Relaxed structures from a DFT study of Zn on Ir's site at the 1/2⟨110⟩ edge dislocation in Ir (Fm-3m)

They can include metastable forms and reference structures, such as a clean host or a free molecule. Learned potentials proposed many of the starting structures, and made any amorphous part.

The defect in the dipole's cell (Ir743Zn), relaxed in PBEsol with the first 502 atoms held:
744
Lattice="42.242 0 0 0.0701 26.5451 2.3458 0 0 9.383" pbc="T T T"
Ir 19.674 1.133 0.743
Ir 2.668 1.22 0.73
Ir 16.853 1.278 0.72
Ir 5.489 1.352 0.706
Ir 8.315 1.439 0.677
Ir 11.181 1.449 0.669
Ir 14.026 1.4 0.69
Ir 28.224 7.383 0.734
Ir 30.926 7.353 0.733
Ir 33.63 7.372 0.733
Ir 36.332 7.435 0.734
Ir 25.526 7.457 0.736
Ir 39.026 7.532 0.736
Ir 22.84 7.565 0.741
Ir 41.702 7.654 0.747
Ir 25.286 0.861 0.784
Ir 22.484 0.992 0.763
Ir 42.103 1.085 0.75
Ir 20.177 7.7 0.76
Ir 2.107 7.796 0.775
Ir 17.555 7.863 0.803
Ir 4.707 7.96 0.83
Ir 7.276 8.044 0.896
Ir 9.841 8.022 0.949
Ir 12.414 8.031 0.931
Ir 14.977 8.009 0.867
Ir 6.8 3.602 1.431
Ir 9.733 3.622 1.377
Ir 12.665 3.618 1.392
Ir 26.747 3.003 1.547
Ir 23.969 3.109 1.533
Ir 37.836 3.08 1.538
Ir 21.181 3.238 1.515
Ir 40.616 3.198 1.523
Ir 1.162 3.329 1.503
Ir 18.383 3.382 1.49
Ir 3.962 3.468 1.474
Ir 15.565 3.534 1.456
Ir 26.924 9.634 1.507
Ir 24.257 9.728 1.515
Ir 40.283 9.813 1.522
Ir 0.686 9.95 1.541
Ir 21.604 9.854 1.529
Ir 21.813 16.566 1.547
Ir 29.52 2.937 1.554
Ir 32.292 2.931 1.555
Ir 35.063 2.984 1.55
Ir 18.97 10.005 1.554
Ir 3.313 10.1 1.57
Ir 5.931 10.223 1.606
Ir 13.737 10.248 1.623
Ir 16.351 10.158 1.589
Ir 8.541 10.271 1.633
Ir 11.137 10.272 1.638
Ir 19.172 16.71 1.567
Ir 3.149 16.787 1.577
Ir 16.514 16.827 1.579
Ir 5.818 16.881 1.584
Ir 8.494 16.936 1.588
Ir 11.169 16.945 1.59
Ir 13.844 16.908 1.586
Ir 8.284 5.759 2.011
Ir 11.192 5.761 1.983
Ir 14.15 5.728 2.069
Ir 17.116 5.632 2.23
Ir 5.264 5.703 2.182
Ir 30.916 5.138 2.314
Ir 25.435 5.249 2.306
Ir 28.178 5.171 2.312
Ir 33.652 5.159 2.313
Ir 36.393 5.227 2.308
Ir 39.138 5.327 2.3
Ir 22.684 5.359 2.296
Ir 41.892 5.447 2.288
Ir 19.923 5.49 2.277
Ir 2.424 5.579 2.26
Ir 22.99 12.017 2.301
Ir 20.355 12.164 2.323
Ir 1.937 12.261 2.339
Ir 20.597 18.867 2.339
Ir 21.048 25.434 2.341
Ir 1.424 25.523 2.329
Ir 4.221 25.648 2.309
Ir 18.241 25.573 2.321
Ir 7.017 25.749 2.291
Ir 15.44 25.696 2.301
Ir 9.823 25.798 2.282
Ir 12.638 25.779 2.285
Ir 17.726 12.317 2.352
Ir 4.569 12.395 2.368
Ir 15.094 12.433 2.383
Ir 7.204 12.476 2.398
Ir 9.835 12.503 2.415
Ir 12.462 12.49 2.409
Ir 17.926 18.993 2.353
Ir 4.428 19.056 2.357
Ir 7.128 19.131 2.358
Ir 15.235 19.091 2.356
Ir 9.832 19.166 2.358
Ir 12.534 19.152 2.358
Ir 23.864 25.29 2.364
Ir 6.901 1.404 3.036
Ir 12.611 1.437 3.022
Ir 9.741 1.451 3.015
Ir 26.686 0.806 3.139
Ir 23.885 0.924 3.119
Ir 40.702 1.019 3.105
Ir 21.08 1.062 3.099
Ir 1.263 1.153 3.086
Ir 18.266 1.205 3.077
Ir 4.078 1.289 3.065
Ir 15.44 1.345 3.052
Ir 26.874 7.415 3.08
Ir 29.575 7.362 3.079
Ir 32.278 7.357 3.079
Ir 34.981 7.399 3.079
Ir 24.181 7.507 3.083
Ir 37.68 7.48 3.08
Ir 21.505 7.63 3.094
Ir 40.367 7.59 3.086
Ir 0.788 7.722 3.104
Ir 18.86 7.777 3.123
Ir 3.413 7.877 3.145
Ir 21.742 14.33 3.109
Ir 19.109 14.479 3.132
Ir 3.196 14.561 3.144
Ir 16.465 14.604 3.149
Ir 19.435 21.139 3.143
Ir 2.979 21.211 3.135
Ir 5.723 21.307 3.128
Ir 13.938 21.339 3.125
Ir 16.682 21.254 3.132
Ir 8.463 21.368 3.123
Ir 11.2 21.38 3.123
Ir 16.264 7.949 3.179
Ir 5.994 8.019 3.209
Ir 13.695 8.034 3.247
Ir 5.849 14.661 3.157
Ir 8.505 14.715 3.168
Ir 11.159 14.723 3.171
Ir 13.813 14.687 3.163
Ir 22.2 21.005 3.166
Ir 8.557 8.041 3.273
Ir 11.129 8.018 3.297
Ir 8.262 3.624 3.741
Ir 11.193 3.619 3.722
Ir 19.783 3.308 3.849
Ir 2.56 3.398 3.836
Ir 5.374 3.54 3.803
Ir 16.979 3.456 3.82
Ir 14.134 3.597 3.773
Ir 30.906 2.926 3.9
Ir 28.134 2.964 3.897
Ir 33.677 2.951 3.899
Ir 36.449 3.028 3.89
Ir 25.36 3.052 3.886
Ir 39.225 3.137 3.877
Ir 22.576 3.172 3.871
Ir 42.009 3.262 3.859
Ir 25.59 9.676 3.856
Ir 22.928 9.787 3.867
Ir 20.285 9.927 3.886
Ir 41.608 9.879 3.876
Ir 2.001 10.024 3.9
Ir 17.659 10.085 3.916
Ir 4.623 10.17 3.934
Ir 20.495 16.641 3.904
Ir 4.482 16.838 3.927
Ir 17.845 16.773 3.92
Ir 7.156 16.914 3.933
Ir 9.832 16.946 3.935
Ir 12.507 16.933 3.934
Ir 15.18 16.873 3.929
Ir 1.507 23.342 3.911
Ir 20.944 23.258 3.926
Ir 18.154 23.39 3.906
Ir 4.286 23.459 3.897
Ir 7.058 23.548 3.886
Ir 15.374 23.501 3.892
Ir 9.83 23.593 3.882
Ir 12.601 23.575 3.884
Ir 15.043 10.213 3.953
Ir 7.238 10.257 3.968
Ir 9.84 10.274 3.984
Ir 12.435 10.265 3.979
Ir 9.744 5.763 4.33
Ir 6.777 5.737 4.43
Ir 12.648 5.752 4.35
Ir 15.676 5.691 4.517
Ir 24.061 5.301 4.647
Ir 37.765 5.274 4.65
Ir 21.305 5.423 4.634
Ir 40.514 5.385 4.641
Ir 1.031 5.513 4.623
Ir 3.833 5.646 4.58
Ir 18.526 5.561 4.604
Ir 24.311 11.953 4.638
Ir 5.619 25.703 4.646
Ir 14.04 25.745 4.637
Ir 8.418 25.781 4.63
Ir 11.232 25.798 4.628
Ir 29.547 5.148 4.66
Ir 32.284 5.142 4.66
Ir 26.807 5.205 4.655
Ir 35.022 5.188 4.657
Ir 21.671 12.089 4.657
Ir 0.62 12.187 4.672
Ir 19.04 12.241 4.683
Ir 3.253 12.332 4.699
Ir 5.886 12.443 4.729
Ir 16.41 12.382 4.713
Ir 13.778 12.468 4.744
Ir 21.922 18.794 4.672
Ir 19.265 18.933 4.693
Ir 3.081 19.006 4.701
Ir 16.582 19.046 4.701
Ir 5.777 19.098 4.703
Ir 13.885 19.127 4.703
Ir 8.48 19.154 4.704
Ir 11.183 19.165 4.704
Ir 22.454 25.363 4.698
Ir 19.644 25.504 4.677
Ir 42.266 25.457 4.684
Ir 2.823 25.587 4.665
Ir 16.84 25.638 4.656
Ir 8.52 12.495 4.755
Ir 11.148 12.501 4.761
Ir 19.675 1.132 5.434
Ir 42.103 1.085 5.442
Ir 2.668 1.22 5.422
Ir 16.853 1.279 5.411
Ir 5.489 1.353 5.398
Ir 8.315 1.439 5.369
Ir 11.181 1.449 5.36
Ir 14.027 1.4 5.381
Ir 28.224 7.383 5.425
Ir 30.926 7.353 5.424
Ir 33.63 7.372 5.425
Ir 36.332 7.435 5.425
Ir 25.526 7.457 5.427
Ir 39.026 7.532 5.428
Ir 22.84 7.565 5.433
Ir 41.702 7.653 5.439
Ir 23.057 14.252 5.441
Ir 25.286 0.861 5.475
Ir 22.484 0.992 5.455
Ir 20.177 7.7 5.451
Ir 2.107 7.796 5.467
Ir 17.555 7.863 5.494
Ir 4.706 7.96 5.521
Ir 20.427 14.406 5.467
Ir 1.874 14.498 5.481
Ir 17.789 14.546 5.487
Ir 4.521 14.617 5.497
Ir 7.177 14.694 5.509
Ir 9.832 14.725 5.517
Ir 12.485 14.711 5.514
Ir 15.139 14.652 5.502
Ir 20.814 21.075 5.497
Ir 18.057 21.2 5.483
Ir 4.352 21.263 5.477
Ir 7.094 21.343 5.471
Ir 15.309 21.3 5.474
Ir 9.832 21.38 5.468
Ir 12.568 21.366 5.469
Ir 7.276 8.044 5.588
Ir 9.841 8.022 5.641
Ir 12.414 8.031 5.622
Ir 14.977 8.009 5.559
Ir 15.564 3.534 6.148
Ir 6.8 3.602 6.122
Ir 9.733 3.622 6.068
Ir 12.665 3.618 6.084
Ir 29.52 2.937 6.245
Ir 32.292 2.931 6.246
Ir 26.747 3.003 6.238
Ir 35.063 2.984 6.241
Ir 23.969 3.109 6.225
Ir 37.836 3.08 6.229
Ir 21.181 3.238 6.207
Ir 40.616 3.198 6.214
Ir 1.162 3.329 6.194
Ir 18.384 3.381 6.181
Ir 3.962 3.468 6.166
Ir 26.924 9.634 6.198
Ir 24.257 9.728 6.206
Ir 40.283 9.813 6.213
Ir 0.686 9.95 6.232
Ir 21.604 9.854 6.221
Ir 18.97 10.005 6.245
Ir 21.813 16.566 6.238
Ir 2.897 23.403 6.249
Ir 16.763 23.449 6.244
Ir 5.673 23.508 6.236
Ir 13.988 23.544 6.232
Ir 8.444 23.577 6.229
Ir 11.215 23.592 6.228
Ir 3.313 10.1 6.262
Ir 5.931 10.223 6.298
Ir 13.737 10.248 6.314
Ir 16.351 10.158 6.28
Ir 8.541 10.271 6.324
Ir 11.137 10.272 6.33
Ir 19.172 16.71 6.259
Ir 3.149 16.787 6.269
Ir 16.514 16.827 6.271
Ir 5.818 16.881 6.276
Ir 8.494 16.936 6.28
Ir 11.169 16.945 6.281
Ir 13.844 16.908 6.277
Ir 22.343 23.187 6.283
Ir 19.548 23.326 6.261
Ir 8.284 5.759 6.702
Ir 11.192 5.761 6.675
Ir 14.15 5.728 6.76
Ir 17.116 5.632 6.922
Ir 5.264 5.703 6.873
Ir 30.916 5.138 7.006
Ir 25.435 5.249 6.998
Ir 28.178 5.17 7.004
Ir 33.652 5.159 7.005
Ir 36.393 5.227 7
Ir 39.138 5.327 6.992
Ir 22.684 5.359 6.987
Ir 41.892 5.447 6.98
Ir 19.923 5.49 6.968
Ir 2.424 5.579 6.952
Ir 22.99 12.017 6.993
Ir 20.355 12.164 7.015
Ir 1.936 12.261 7.031
Ir 17.726 12.317 7.043
Ir 20.597 18.867 7.031
Ir 17.926 18.993 7.044
Ir 4.428 19.056 7.048
Ir 7.128 19.131 7.049
Ir 15.235 19.091 7.048
Ir 9.832 19.166 7.05
Ir 12.534 19.152 7.049
Ir 21.048 25.434 7.033
Ir 1.424 25.523 7.02
Ir 4.221 25.648 7.001
Ir 18.241 25.573 7.013
Ir 7.017 25.749 6.983
Ir 15.441 25.696 6.992
Ir 9.823 25.798 6.973
Ir 12.638 25.779 6.977
Ir 4.569 12.395 7.059
Ir 15.094 12.433 7.075
Ir 7.204 12.476 7.089
Ir 9.835 12.503 7.106
Ir 12.462 12.49 7.101
Ir 23.864 25.29 7.055
Ir 15.44 1.345 7.743
Ir 6.901 1.405 7.728
Ir 12.611 1.437 7.714
Ir 9.741 1.451 7.706
Ir 26.686 0.806 7.831
Ir 23.885 0.924 7.811
Ir 40.702 1.019 7.797
Ir 21.08 1.062 7.791
Ir 1.264 1.153 7.778
Ir 18.266 1.205 7.769
Ir 4.078 1.289 7.756
Ir 26.874 7.415 7.772
Ir 29.575 7.362 7.77
Ir 32.278 7.357 7.77
Ir 34.981 7.399 7.771
Ir 24.181 7.507 7.775
Ir 37.68 7.48 7.772
Ir 21.505 7.63 7.786
Ir 40.367 7.59 7.777
Ir 0.788 7.722 7.796
Ir 18.86 7.777 7.815
Ir 3.413 7.877 7.837
Ir 21.742 14.33 7.801
Ir 19.109 14.479 7.824
Ir 3.196 14.561 7.835
Ir 16.465 14.604 7.841
Ir 5.849 14.661 7.849
Ir 19.435 21.139 7.835
Ir 2.979 21.211 7.827
Ir 5.723 21.307 7.819
Ir 13.938 21.339 7.817
Ir 16.682 21.254 7.824
Ir 8.463 21.368 7.815
Ir 11.2 21.38 7.814
Ir 16.264 7.949 7.87
Ir 5.994 8.019 7.9
Ir 13.695 8.034 7.938
Ir 8.505 14.715 7.86
Ir 11.159 14.723 7.863
Ir 13.813 14.687 7.855
Ir 22.2 21.005 7.857
Ir 8.558 8.041 7.964
Ir 11.129 8.018 7.988
Ir 8.262 3.625 8.433
Ir 11.194 3.619 8.413
Ir 19.783 3.308 8.541
Ir 2.56 3.398 8.527
Ir 5.374 3.54 8.494
Ir 16.979 3.456 8.511
Ir 14.134 3.597 8.465
Ir 25.59 9.676 8.547
Ir 30.906 2.926 8.592
Ir 28.134 2.964 8.589
Ir 33.677 2.951 8.591
Ir 36.449 3.028 8.582
Ir 25.359 3.052 8.578
Ir 39.225 3.137 8.568
Ir 22.576 3.172 8.562
Ir 42.009 3.262 8.551
Ir 22.928 9.787 8.558
Ir 20.285 9.927 8.577
Ir 41.608 9.879 8.567
Ir 2.001 10.024 8.591
Ir 17.659 10.085 8.608
Ir 4.623 10.17 8.625
Ir 15.043 10.213 8.644
Ir 20.495 16.641 8.596
Ir 4.482 16.838 8.619
Ir 17.845 16.773 8.612
Ir 7.156 16.914 8.624
Ir 9.832 16.946 8.627
Ir 12.507 16.933 8.625
Ir 15.18 16.873 8.62
Ir 1.507 23.342 8.603
Ir 20.944 23.258 8.617
Ir 18.154 23.39 8.598
Ir 4.286 23.459 8.588
Ir 7.058 23.548 8.577
Ir 15.374 23.501 8.583
Ir 9.83 23.593 8.574
Ir 12.601 23.575 8.575
Ir 7.238 10.257 8.659
Ir 9.84 10.274 8.675
Ir 12.435 10.265 8.671
Ir 9.744 5.764 9.022
Ir 12.648 5.752 9.041
Ir 6.776 5.737 9.122
Ir 15.676 5.691 9.209
Ir 26.807 5.205 9.347
Ir 35.022 5.188 9.348
Ir 24.061 5.301 9.339
Ir 37.765 5.274 9.342
Ir 21.305 5.423 9.326
Ir 40.515 5.385 9.332
Ir 1.031 5.513 9.315
Ir 3.833 5.646 9.271
Ir 18.526 5.561 9.295
Ir 24.311 11.953 9.33
Ir 21.671 12.089 9.349
Ir 16.84 25.638 9.348
Ir 5.619 25.703 9.337
Ir 14.04 25.745 9.329
Ir 8.418 25.781 9.322
Ir 11.232 25.798 9.319
Ir 29.547 5.148 9.351
Ir 32.284 5.142 9.352
Ir 0.62 12.187 9.363
Ir 19.04 12.241 9.374
Ir 3.253 12.332 9.39
Ir 5.886 12.443 9.421
Ir 16.41 12.382 9.404
Ir 8.52 12.495 9.446
Ir 13.777 12.468 9.436
Ir 21.922 18.794 9.363
Ir 19.265 18.933 9.385
Ir 3.081 19.006 9.393
Ir 16.582 19.046 9.392
Ir 5.777 19.098 9.395
Ir 13.885 19.127 9.395
Ir 8.48 19.154 9.395
Ir 11.183 19.165 9.395
Ir 22.454 25.363 9.389
Ir 19.644 25.504 9.369
Ir 42.266 25.457 9.375
Ir 2.823 25.587 9.356
Ir 11.148 12.501 9.452
Ir 23.057 14.252 10.132
Ir 20.427 14.406 10.159
Ir 1.874 14.498 10.172
Ir 17.789 14.546 10.179
Ir 4.521 14.617 10.188
Ir 7.177 14.694 10.201
Ir 9.832 14.725 10.209
Ir 12.485 14.711 10.206
Ir 15.139 14.652 10.194
Ir 20.814 21.075 10.189
Ir 18.057 21.2 10.175
Ir 4.352 21.263 10.168
Ir 7.094 21.343 10.162
Ir 15.309 21.3 10.166
Ir 9.832 21.38 10.16
Ir 12.568 21.366 10.161
Ir 2.897 23.403 10.941
Ir 16.763 23.449 10.936
Ir 5.673 23.508 10.928
Ir 13.988 23.544 10.924
Ir 8.444 23.577 10.92
Ir 11.215 23.592 10.92
Ir 22.343 23.187 10.975
Ir 19.548 23.326 10.952
Ir 30.899 0.717 0.807
Ir 33.708 0.747 0.805
Ir 28.085 0.764 0.803
Ir 36.504 0.832 0.786
Ir 39.302 0.954 0.768
Ir 29.597 9.582 1.501
Ir 32.273 9.575 1.502
Ir 34.949 9.613 1.506
Ir 37.622 9.697 1.511
Ir 32.263 16.239 1.457
Ir 34.853 16.246 1.481
Ir 27.056 16.294 1.475
Ir 29.666 16.259 1.453
Ir 24.439 16.412 1.514
Ir 37.463 16.381 1.516
Ir 40.092 16.523 1.545
Ir 0.49 16.666 1.567
Ir 30.992 18.503 2.132
Zn 33.524 18.516 2.14
Ir 25.841 18.548 2.242
Ir 28.41 18.486 2.168
Ir 28.289 11.825 2.272
Ir 30.943 11.792 2.265
Ir 33.597 11.811 2.27
Ir 25.636 11.899 2.285
Ir 36.254 11.868 2.284
Ir 38.905 11.979 2.298
Ir 41.545 12.115 2.316
Ir 36.043 18.518 2.267
Ir 23.239 18.716 2.305
Ir 38.658 18.675 2.308
Ir 41.291 18.824 2.342
Ir 40.863 25.39 2.347
Ir 1.734 18.95 2.354
Ir 29.516 25.083 2.418
Ir 32.404 25.066 2.413
Ir 35.225 25.127 2.391
Ir 26.69 25.155 2.388
Ir 38.052 25.254 2.367
Ir 29.639 14.028 3.024
Ir 32.264 14.016 3.027
Ir 34.894 14.05 3.048
Ir 27.006 14.076 3.048
Ir 35.109 0.784 3.142
Ir 37.903 0.89 3.123
Ir 37.528 14.144 3.076
Ir 24.372 14.18 3.079
Ir 40.16 14.286 3.105
Ir 0.554 14.43 3.126
Ir 0.226 21.093 3.146
Ir 29.494 0.73 3.151
Ir 32.304 0.724 3.153
Ir 36.88 20.832 3.233
Ir 25.019 20.864 3.219
Ir 39.7 20.964 3.17
Ir 33.902 20.736 3.383
Ir 28 20.782 3.379
Ir 30.954 20.758 3.449
Ir 28.26 9.602 3.85
Ir 30.935 9.572 3.847
Ir 33.611 9.589 3.849
Ir 33.557 16.244 3.817
Ir 25.749 16.342 3.84
Ir 28.364 16.268 3.806
Ir 30.971 16.258 3.792
Ir 36.158 16.311 3.836
Ir 36.287 9.651 3.854
Ir 38.955 9.751 3.862
Ir 38.779 16.449 3.875
Ir 23.129 16.488 3.876
Ir 41.41 16.595 3.903
Ir 1.817 16.729 3.918
Ir 40.962 23.214 3.93
Ir 32.436 22.888 4.041
Ir 35.327 22.929 3.996
Ir 26.569 22.964 3.984
Ir 23.744 23.113 3.951
Ir 38.165 23.074 3.956
Ir 29.469 22.898 4.051
Ir 29.688 18.496 4.489
Ir 32.27 18.507 4.464
Ir 29.616 11.804 4.612
Ir 32.268 11.793 4.611
Ir 34.926 11.829 4.622
Ir 26.962 11.856 4.624
Ir 37.58 11.919 4.636
Ir 34.828 18.441 4.602
Ir 27.115 18.498 4.556
Ir 24.539 18.625 4.622
Ir 37.378 18.588 4.629
Ir 40.225 12.046 4.652
Ir 39.989 18.751 4.678
Ir 0.4 18.889 4.694
Ir 25.276 25.218 4.72
Ir 36.637 25.182 4.721
Ir 39.458 25.323 4.702
Ir 28.101 25.107 4.752
Ir 30.963 25.06 4.76
Ir 33.815 25.087 4.755
Ir 28.322 14.044 5.38
Ir 30.951 14.019 5.367
Ir 33.578 14.017 5.385
Ir 25.688 14.119 5.409
Ir 36.212 14.087 5.408
Ir 38.845 14.211 5.437
Ir 30.897 0.721 5.5
Ir 33.708 0.746 5.494
Ir 28.087 0.762 5.492
Ir 36.505 0.833 5.479
Ir 39.301 0.953 5.46
Ir 41.478 14.358 5.461
Ir 23.602 20.934 5.529
Ir 38.301 20.895 5.535
Ir 41.091 21.031 5.501
Ir 1.603 21.155 5.487
Ir 26.492 20.816 5.642
Ir 35.389 20.783 5.659
Ir 29.481 20.766 5.775
Ir 32.418 20.756 5.773
Ir 32.253 16.246 6.148
Ir 29.661 16.253 6.145
Ir 29.598 9.582 6.194
Ir 32.273 9.574 6.194
Ir 34.949 9.613 6.198
Ir 37.622 9.698 6.203
Ir 27.055 16.293 6.167
Ir 34.857 16.261 6.176
Ir 24.438 16.409 6.205
Ir 37.473 16.369 6.206
Ir 40.094 16.522 6.238
Ir 0.491 16.664 6.257
Ir 25.151 23.037 6.312
Ir 36.758 23 6.317
Ir 39.565 23.146 6.287
Ir 0.116 23.28 6.266
Ir 28.007 22.914 6.367
Ir 30.952 22.894 6.393
Ir 33.892 22.895 6.377
Ir 30.964 18.508 6.808
Ir 25.827 18.548 6.935
Ir 28.393 18.486 6.86
Ir 33.531 18.468 6.866
Ir 36.092 18.515 6.943
Ir 28.289 11.824 6.964
Ir 30.941 11.793 6.956
Ir 33.597 11.814 6.959
Ir 25.636 11.899 6.977
Ir 36.253 11.87 6.975
Ir 38.904 11.979 6.99
Ir 41.544 12.116 7.008
Ir 23.237 18.715 6.996
Ir 38.678 18.673 7.002
Ir 41.31 18.822 7.032
Ir 1.737 18.95 7.045
Ir 40.864 25.39 7.038
Ir 29.527 25.076 7.105
Ir 32.392 25.066 7.109
Ir 35.229 25.128 7.083
Ir 26.689 25.156 7.081
Ir 38.049 25.252 7.059
Ir 29.637 14.028 7.715
Ir 32.262 14.017 7.719
Ir 34.896 14.049 7.743
Ir 27.005 14.075 7.739
Ir 29.488 0.735 7.844
Ir 32.306 0.725 7.844
Ir 35.107 0.783 7.833
Ir 37.902 0.89 7.814
Ir 37.53 14.145 7.768
Ir 24.372 14.18 7.771
Ir 40.161 14.287 7.797
Ir 0.554 14.43 7.818
Ir 0.226 21.095 7.839
Ir 36.896 20.831 7.917
Ir 25.012 20.865 7.908
Ir 39.703 20.965 7.862
Ir 28.026 20.782 8.089
Ir 30.943 20.762 8.124
Ir 33.832 20.753 8.119
Ir 28.261 9.604 8.542
Ir 30.934 9.573 8.538
Ir 33.611 9.591 8.54
Ir 36.287 9.651 8.545
Ir 30.957 16.249 8.496
Ir 25.746 16.342 8.531
Ir 28.36 16.268 8.5
Ir 33.551 16.254 8.508
Ir 36.163 16.311 8.54
Ir 38.954 9.753 8.554
Ir 23.128 16.488 8.568
Ir 38.777 16.45 8.572
Ir 41.41 16.595 8.595
Ir 1.817 16.729 8.61
Ir 23.743 23.113 8.642
Ir 38.164 23.075 8.648
Ir 40.962 23.214 8.622
Ir 29.488 22.907 8.738
Ir 32.399 22.902 8.748
Ir 35.33 22.921 8.684
Ir 26.567 22.961 8.677
Ir 32.246 18.515 9.147
Ir 27.112 18.5 9.244
Ir 29.681 18.499 9.173
Ir 34.793 18.468 9.242
Ir 29.619 11.812 9.306
Ir 32.27 11.792 9.303
Ir 34.925 11.827 9.314
Ir 26.963 11.857 9.315
Ir 37.577 11.928 9.33
Ir 40.224 12.046 9.344
Ir 24.538 18.628 9.314
Ir 37.359 18.594 9.325
Ir 39.984 18.751 9.363
Ir 0.397 18.889 9.387
Ir 28.103 25.107 9.439
Ir 33.817 25.085 9.442
Ir 25.277 25.218 9.412
Ir 36.637 25.183 9.415
Ir 39.46 25.323 9.394
Ir 30.955 25.075 9.461
Ir 28.321 14.046 10.072
Ir 30.949 14.016 10.06
Ir 33.577 14.029 10.072
Ir 25.689 14.121 10.1
Ir 36.213 14.084 10.098
Ir 38.845 14.216 10.13
Ir 41.477 14.359 10.153
Ir 23.601 20.935 10.222
Ir 38.297 20.897 10.232
Ir 41.088 21.03 10.193
Ir 1.603 21.155 10.178
Ir 26.479 20.815 10.326
Ir 35.419 20.775 10.333
Ir 29.516 20.762 10.477
Ir 32.341 20.774 10.478
Ir 25.149 23.038 11.004
Ir 36.751 23.003 11.012
Ir 39.563 23.145 10.98
Ir 0.115 23.28 10.958
Ir 28.016 22.91 11.051
Ir 30.924 22.919 11.106
Ir 33.895 22.871 11.062
